Relaxed surfaces of ZrCl (R-3m)

Miller indices refer to the conventional cell with roughly a = 3.4 Å, c = 27.2 Å. A slab's termination, or an adsorbate's site, needn't be the most stable one. Unless it was free, the lattice is the bulk crystal's, which may come from another functional.

A (0001) slab (2 Cl and 2 Zr atoms), relaxed in RPBE:
4
Lattice="3.4367 0 0 -1.7183 2.9763 0 0 0 20.86" pbc="T T F"
Cl 0 0 7.459
Zr 0 1.984 9.229
Zr 1.718 0.992 11.631
Cl 0 0 13.401

A (0001) slab with O2H added as an adsorbate (6 Cl, 1 H, 2 O and 6 Zr atoms), relaxed in RPBE with the first 6 atoms held:
15
Lattice="0 5.9525 0 -5.155 2.9763 0 0 0 20.86" pbc="T T F"
Cl 0 0 6.209
Cl -1.718 2.976 6.209
Cl -3.437 5.953 6.209
Zr -3.437 1.984 7.979
Zr 0 1.984 7.979
Zr -1.718 4.96 7.979
Zr -1.718 0.992 10.375
Zr -3.436 3.968 10.375
Zr 0 3.968 10.375
Cl -0.002 0.001 12.124
Cl -1.716 2.977 12.124
Cl -3.436 5.949 12.123
O -3.493 7.792 14.994
O -3.53 2.884 15.883
H -4.467 2.909 16.186

A (0001) slab with O2H added as an adsorbate (6 Cl, 1 H, 2 O and 6 Zr atoms), relaxed in RPBE with the first 6 atoms held:
15
Lattice="0 5.9525 0 -5.155 2.9763 0 0 0 20.86" pbc="T T F"
Cl 0 0 6.209
Cl -1.718 2.976 6.209
Cl -3.437 5.953 6.209
Zr -3.437 1.984 7.979
Zr 0 1.984 7.979
Zr -1.718 4.96 7.979
Zr -1.715 1.001 10.305
Zr -3.443 3.961 10.305
Zr 0 3.968 11.155
Cl -0.018 0.404 12.135
Cl -2.077 2.79 12.135
Cl -3.068 5.739 12.1
O -4.949 6.826 13.263
O -0.808 4.435 14.163
H -0.391 4.194 15.011
